Relaxed structures from a DFT study of an O vacancy near the interface of orthorhombic Hf0.5Zr0.5O2(100) on amorphous SiO2

They can include metastable forms and reference structures, such as a clean host or a free molecule. Learned potentials proposed many of the starting structures, and made any amorphous part.

A periodic cell (Hf50O347Si74Zr50, charge +1, net moment 1 μB), relaxed in HSE06:
521
Lattice="11.3553 11.343 0 -11.2586 11.343 0 0 0 25.8547" pbc="T T T"
O -1.596 7.982 0.026
O -2.605 17.228 -0.002
O -1.562 19.314 0.021
O -0.027 21.585 0.035
O 2.908 6.005 0.122
O -0.093 10.246 0.086
O -4.494 12.394 0.145
O -6.341 7.638 0.226
O -4.026 8.839 0.24
O 6.797 12.421 0.193
O 2.937 17.342 0.156
O 0.384 6.795 0.298
O 4.974 7.658 0.253
O 7.289 8.861 0.298
O -1.932 13.223 0.296
O 9.374 13.225 0.259
O 0.404 18.118 0.319
O -8.827 10.925 0.397
O 2.467 10.932 0.389
O -6.325 15.492 0.396
O 4.958 15.48 0.404
Zr -2.176 4.132 0.946
Hf 1.121 4.993 0.967
Zr -8.841 13.176 0.974
Zr 2.468 13.175 0.97
Zr -2.135 15.452 0.962
Hf 1.154 16.318 0.974
Hf -7.732 9.287 1.058
Hf 3.579 9.309 1.082
Zr -0.001 8.579 1.229
Zr 0.045 19.931 1.201
Zr 4.655 5.843 1.301
Zr -4.465 10.685 1.272
Zr 6.844 10.705 1.301
Hf -5.331 14.123 1.345
Zr 4.701 17.182 1.301
Hf -3.074 7.395 1.398
Hf 10.519 11.944 1.427
Hf 5.968 14.132 1.37
Hf -3.021 18.736 1.42
Hf -0.793 11.942 1.456
O -0.382 3.724 1.84
O -2.512 10.744 1.758
O 8.802 10.755 1.755
O -7.005 12.973 1.79
O 4.297 12.964 1.795
O -4.71 6.205 1.869
O 1.878 8.467 1.893
O -0.34 15.053 1.858
O -4.667 17.56 1.887
O 1.917 19.802 1.887
O -5.987 10.094 2.394
O 5.328 10.091 2.418
O -3.575 14.673 2.428
O 7.743 14.675 2.429
O 0.93 1.093 2.455
O 2.02 3.4 2.456
O 0.985 12.433 2.471
O 2.069 14.746 2.453
O -2.413 5.614 2.583
O 3.174 5.585 2.627
O -1.407 7.932 2.57
O 3.244 16.929 2.65
O -2.37 16.952 2.603
O -1.342 19.274 2.568
O -7.145 7.915 2.659
O 4.163 7.915 2.678
O -0.277 10.229 2.711
O -4.771 12.365 2.735
O -0.221 21.575 2.684
O 6.527 12.373 2.758
O 0.699 6.179 2.924
O 0.756 17.497 2.938
O -3.821 8.7 2.951
O 7.501 8.693 2.981
O 3.022 10.749 3.036
O -8.285 10.758 3.04
O -5.97 15.408 2.989
O 5.344 15.403 2.999
O -1.509 1.638 3.091
O -1.465 12.978 3.113
Zr 0.255 2.852 3.616
Zr -4.243 5.122 3.65
Zr 2.427 7.333 3.623
Zr -6.658 11.861 3.612
Zr 4.645 11.858 3.628
Zr 0.307 14.195 3.629
Zr 2.473 18.674 3.616
Zr -2.043 9.698 3.73
Zr 9.277 9.7 3.726
Zr -4.202 16.466 3.657
Hf 3.432 4.084 4.01
Hf -1.002 6.307 4.021
Hf -5.652 8.598 3.959
Hf 5.661 8.595 3.974
Hf -10.045 10.886 3.982
Hf 1.263 10.886 3.993
Hf -3.309 13.161 4.023
Hf 8.008 13.162 4.021
Hf 3.481 15.427 4.019
Hf -0.951 17.647 4.025
O -0.952 4.254 4.522
O -5.463 6.545 4.473
O 5.841 6.542 4.487
O 1.269 8.802 4.512
O -3.194 11.114 4.537
O 8.119 11.112 4.533
O -7.735 13.346 4.467
O 3.569 13.344 4.473
O -0.905 15.595 4.534
O 1.314 20.145 4.505
O 0.52 1.288 5.024
O -6.23 10.352 5.022
O 5.076 10.35 5.032
O 0.566 12.63 5.032
O 2.767 5.821 5.109
O -1.727 8.098 5.058
O -3.954 14.91 5.059
O 7.358 14.909 5.054
O 2.813 17.165 5.115
O -1.677 19.444 5.06
O 1.689 3.558 5.233
O -2.826 5.832 5.22
O 1.738 14.899 5.235
O -2.779 17.176 5.231
O -7.348 8.087 5.263
O 3.961 8.085 5.282
O -0.582 10.381 5.282
O -5.056 12.646 5.341
O 6.255 12.643 5.347
O -0.53 21.726 5.272
O 0.201 6.543 5.711
O -4.325 8.836 5.661
O 6.978 8.834 5.675
O -8.822 11.103 5.714
O 2.491 11.103 5.717
O 9.239 13.382 5.748
O -6.562 15.619 5.71
O 4.749 15.619 5.709
O 0.248 17.887 5.716
O -2.079 13.382 5.757
Zr -2.192 4.089 6.297
Zr 4.579 6.348 6.287
Zr 0.082 8.636 6.273
Zr -4.449 10.896 6.285
Zr 6.864 10.894 6.29
Zr -8.944 13.152 6.28
Zr 2.361 13.15 6.288
Zr -2.149 15.434 6.304
Zr 4.628 17.694 6.277
Zr 0.13 19.981 6.269
Hf -3.183 7.436 6.588
Hf -7.653 9.69 6.606
Hf 3.657 9.689 6.619
Hf -0.892 11.985 6.611
Hf 10.421 11.983 6.609
Hf -3.132 18.78 6.597
Hf 1.369 5.143 6.656
Hf -5.4 14.234 6.665
Hf 5.912 14.231 6.66
Hf 1.417 16.487 6.655
O -4.878 6.257 7.112
O -4.836 17.609 7.126
O 1.976 19.924 7.133
O -0.357 4.004 7.172
O 1.921 8.594 7.15
O -2.632 10.861 7.186
O 8.684 10.857 7.184
O -7.122 13.109 7.19
O 4.187 13.111 7.194
O -0.31 15.345 7.175
O 0.83 1.151 7.589
O -1.415 7.972 7.639
O -5.901 10.253 7.646
O 5.408 10.254 7.648
O 0.872 12.489 7.588
O -1.362 19.315 7.643
O 3.144 5.684 7.693
O -3.636 14.798 7.723
O 7.678 14.793 7.713
O 3.197 17.019 7.686
O -2.53 5.704 7.837
O -0.276 10.229 7.831
O -2.491 17.052 7.848
O -0.218 21.575 7.826
O 1.993 3.414 7.941
O -7.033 7.997 7.866
O 4.266 8.006 7.892
O 2.042 14.749 7.936
O -4.738 12.522 7.989
O 6.576 12.52 7.986
O 0.761 6.293 8.337
O -3.786 8.595 8.321
O 7.522 8.594 8.331
O 0.81 17.632 8.337
O -1.527 1.778 8.417
O -8.232 10.843 8.367
O 3.074 10.848 8.378
O -1.485 13.12 8.427
O -6.016 15.331 8.421
O 5.298 15.323 8.417
Zr 0.187 2.897 8.945
Zr -4.364 5.232 8.904
Zr 2.504 7.447 8.888
Zr -2.085 9.755 8.878
Zr 9.23 9.753 8.885
Zr 0.228 14.244 8.944
Zr -4.328 16.59 8.918
Zr 2.551 18.791 8.871
Zr -6.519 12.003 8.956
Zr 4.802 11.997 8.955
Hf -10.08 10.839 9.143
Hf 1.224 10.826 9.14
Hf -1.094 6.434 9.171
Hf -1.048 17.779 9.177
Hf -5.605 8.727 9.279
Hf 5.707 8.723 9.299
Hf -3.329 13.297 9.349
Hf 7.991 13.281 9.349
Hf 3.478 15.392 9.346
Hf 3.426 4.064 9.36
O -5.589 6.633 9.685
O 5.692 6.634 9.704
O 1.211 8.775 9.668
O 1.273 20.132 9.653
O -0.981 4.376 9.825
O -0.952 15.717 9.816
O -2.99 11.306 9.993
O 8.315 11.294 9.982
O -7.712 13.337 9.999
O 3.604 13.325 10.014
O 0.655 1.233 10.097
O 0.716 12.57 10.084
O -1.71 8.172 10.222
O -6.13 10.493 10.238
O 5.201 10.497 10.227
O 2.795 17.187 10.248
O -1.651 19.519 10.234
O 2.731 5.856 10.268
O -2.891 5.987 10.388
O -0.593 10.396 10.363
O -3.959 15.077 10.412
O 7.363 15.064 10.404
O -2.847 17.343 10.406
O -0.532 21.741 10.363
O -7.406 8.22 10.543
O 1.61 3.566 10.629
O 3.888 8.244 10.606
O -5.058 12.824 10.639
O 6.264 12.816 10.642
O 1.658 14.906 10.611
O -4.294 8.985 10.949
O 0.005 6.579 11.014
O 7.029 8.977 10.951
O 4.728 15.667 11.047
O 0.067 17.92 10.998
O -2.133 2.23 11.138
O 2.246 10.835 11.133
O -9.023 10.865 11.123
O -2.104 13.584 11.145
O -6.601 15.682 11.061
Zr 0.114 8.684 11.431
Zr 4.514 17.767 11.434
Zr 0.179 20.026 11.436
Zr -2.255 4.292 11.48
Zr 4.447 6.445 11.475
Zr -9.077 12.911 11.51
Zr 2.227 12.891 11.496
Zr -2.22 15.652 11.487
Hf -1.313 11.774 11.648
Zr -4.584 10.999 11.683
Zr 6.74 10.971 11.685
Hf 10.031 11.769 11.668
Hf -3.097 7.574 11.803
Hf 1.298 16.638 11.83
Hf -3.025 18.926 11.846
Hf 1.221 5.283 11.856
Hf -5.355 14.423 12.112
Hf 5.96 14.394 12.097
O -4.919 6.403 12.154
O 6.375 6.421 12.171
Hf -7.957 9.509 12.311
O 1.868 19.592 12.282
O 1.769 8.275 12.353
Hf 3.288 9.535 12.403
O -0.447 4.003 12.516
O -0.381 15.371 12.472
O 0.278 1.501 12.597
O -2.867 11.138 12.611
O 8.453 11.149 12.599
O 0.302 12.844 12.567
O 2.967 5.874 12.848
O 3.074 17.167 12.827
O -1.466 8.234 12.857
O -1.355 19.54 12.881
O -0.288 21.688 12.943
O -2.53 5.827 12.972
O -0.358 10.374 12.954
O 3.467 12.253 12.977
O -7.806 12.377 12.985
O -2.476 17.171 12.996
O -6.154 10.43 13.082
O 5.151 10.371 13.087
O -5.192 12.644 13.143
O 6.095 12.605 13.135
O -6.684 7.766 13.172
O 4.601 7.753 13.247
O 1.956 14.611 13.226
O -3.807 15.183 13.231
O 7.498 15.171 13.23
O 1.892 3.31 13.27
Si 0.339 14.24 13.344
Si 0.285 2.885 13.406
O -4.011 8.298 13.548
O 7.293 8.318 13.539
Si -5.201 7.261 13.567
Si 6.107 7.273 13.593
O 4.565 14.718 13.554
O -6.724 14.81 13.581
O 0.764 5.856 13.784
Si 4.816 11.826 13.775
Si -6.485 11.883 13.789
O 0.867 17.186 13.762
Si -1.033 9.324 13.981
Si -0.904 20.629 14.018
Si -3.497 5.182 14.122
Si -3.442 16.524 14.15
O -8.584 9.853 14.184
Si 2.229 6.151 14.344
O 2.607 9.864 14.305
Si 2.339 17.457 14.315
Si 3.163 3.55 14.38
Si 3.203 14.828 14.364
O -4.824 6.038 14.608
O -4.755 17.397 14.63
O 0.174 8.71 14.835
O -0.183 14.077 14.812
O 0.372 20.072 14.821
O -0.254 2.677 14.865
O 9.229 9.592 15.136
O -2.146 9.67 15.129
O 2.884 4.925 15.176
Si 1.724 8.921 15.245
O 2.945 16.206 15.157
O 2.59 18.77 15.197
Si 1.941 20.263 15.186
O 2.4 7.449 15.284
O 4.743 11.928 15.403
O -6.515 12.036 15.42
O 2.873 13.662 15.449
O -2.601 5.054 15.465
O -8.392 13.742 15.482
O -2.565 16.333 15.495
O 0.221 11.643 15.984
O -10.813 11.653 16.006
Si -0.235 13.197 16.137
Si -0.191 1.772 16.198
Si 4.085 13.088 16.346
Si -7.172 13.196 16.379
O -1.839 7.425 16.544
Si -2.383 8.934 16.531
O -1.8 13.098 16.491
O 5.1 14.35 16.501
O -1.727 18.691 16.499
O 9.623 12.879 16.609
O -6.181 14.484 16.578
Si -2.002 20.292 16.635
Si -1.921 5.792 16.734
Si -1.852 17.103 16.742
O 1.863 20.877 16.705
O 1.435 9.506 16.799
O -0.511 5.084 17.079
O -3.886 9.056 17.141
O -0.456 16.343 17.069
Si 0.344 10.598 17.2
Si 0.645 21.839 17.162
O 0.564 2.689 17.295
O 0.595 13.98 17.272
O 7.553 14.279 17.306
O 7.842 9.173 17.437
O -0.765 21.039 17.386
O -3.804 14.318 17.521
O -1.381 9.954 17.623
Si 6.076 14.732 17.718
Si -5.261 14.9 17.837
O 3.623 12.682 17.856
O -7.644 12.772 17.878
Si -2.508 13.496 17.876
Si 8.804 13.455 17.865
Si -0.215 3.847 18.11
O -2.738 5.543 18.081
Si -0.151 15.146 18.124
O 6.08 16.301 18.099
O -2.635 16.841 18.116
O -5.171 16.478 18.201
O -10.419 11.323 18.527
O 0.569 11.462 18.533
O -2.874 12.079 18.588
O -1.563 3.119 18.673
Si -4.474 8.776 18.674
O 8.261 12.224 18.734
O -1.47 14.387 18.735
Si -4.081 5.683 18.922
Si 7.197 8.913 18.923
O -4.321 7.249 19.031
Si -2.268 10.68 19.038
O 5.599 13.901 19.015
Si -3.91 17.13 19.029
O -5.779 14.078 19.116
O -5.976 9.098 19.168
O 0.669 4.347 19.337
O 5.601 9.108 19.253
Si 4.233 13.102 19.324
O 0.743 15.639 19.34
O -3.879 18.705 19.269
Si -7.091 13.177 19.366
O -3.399 9.666 19.508
O 1.357 6.89 19.667
O 1.308 18.208 19.705
O 0.915 9.432 19.891
O 8.004 9.888 19.932
O 0.566 20.685 20.042
Si 0.446 22.28 20.019
Si 0.365 10.908 20.057
Si 8.612 11.375 20.056
O -6.659 11.824 20.102
O 4.605 11.768 20.125
O -1.239 10.831 20.237
O 10.189 11.351 20.276
O -3.88 5.073 20.388
Si 1.2 5.436 20.37
O 3.324 13.967 20.367
Si 1.223 16.744 20.388
Si 1.693 8.202 20.55
O 3.25 8.593 20.483
O -8.28 8.698 20.471
O -7.995 13.993 20.451
O -3.79 16.411 20.46
Si -6.681 8.773 20.627
Si 1.537 19.549 20.585
Si 4.841 8.786 20.668
O 2.664 5.092 20.921
O 2.7 16.409 20.909
O -10.028 11.658 21.145
O 0.965 11.807 21.206
O 5.135 15.623 21.186
O -6.123 7.432 21.339
O 7.992 12.151 21.3
O -6.154 15.668 21.288
O 5.399 7.456 21.392
Si 3.616 15.202 21.416
Si 3.578 3.901 21.473
O 0.218 5.567 21.652
O -6.241 9.91 21.684
Si -6.491 11.491 21.678
Si 4.7 11.492 21.723
Si 6.625 15.935 21.675
O 0.253 16.814 21.684
O 5.13 9.949 21.763
Si -4.648 15.959 21.752
O 1.021 8.014 22.016
O 1.028 19.271 22.095
O 7.316 14.592 22.218
O -5.255 12.299 22.319
Si -3.804 13.023 22.345
O -3.962 14.628 22.33
O 3.27 11.701 22.389
Si 7.261 13 22.421
O -7.82 11.838 22.488
O 5.731 12.48 22.475
Si -9.421 11.96 22.599
Si 1.719 11.987 22.627
O -4.825 5.746 22.805
Si 0.471 6.686 22.806
Si 0.482 17.934 22.844
Si -5.844 7.006 22.886
Si 5.561 7.027 22.946
O -4.709 17.09 22.907
O 3.411 14.978 23.012
O 3.347 3.701 23.066
O 1.444 2.084 23.161
O 1.433 13.467 23.192
O 4.147 6.731 23.646
O 4.14 18.015 23.648
O -0.874 6.797 23.684
O -5.125 8.194 23.742
O -9.957 10.885 23.695
O 1.202 10.903 23.713
O -0.873 18.064 23.699
O 1.668 6.317 23.8
O 6.259 8.217 23.806
O -3.079 12.712 23.778
O 8.073 12.732 23.794
O 1.671 17.568 23.854
Si 2.509 2.847 24.162
Si 2.56 14.19 24.154
Si 2.879 6.981 24.658
Si 2.885 18.284 24.67
O -7.928 13.102 25.007
O 3.36 13.074 24.98
O 2.719 8.499 25.176
Si -5.41 8.664 25.247
O 2.735 19.811 25.167
Si -1.085 6.454 25.275
Si 5.917 8.687 25.293
Si -10.124 11.079 25.275
Si 1.146 11.086 25.303
Si -3.295 13.231 25.275
Si 7.979 13.252 25.294
Si -1.061 17.77 25.297
O 1.858 3.576 25.51
O -0.599 4.817 25.538
O 1.929 14.921 25.509
O -6.079 10.087 25.63
O -3.789 14.73 25.635
O -0.564 16.132 25.556
O 5.243 10.112 25.659
O 7.506 14.755 25.653
O 0.614 1.2 25.781
O -2.641 5.902 25.819
O 0.645 12.554 25.808
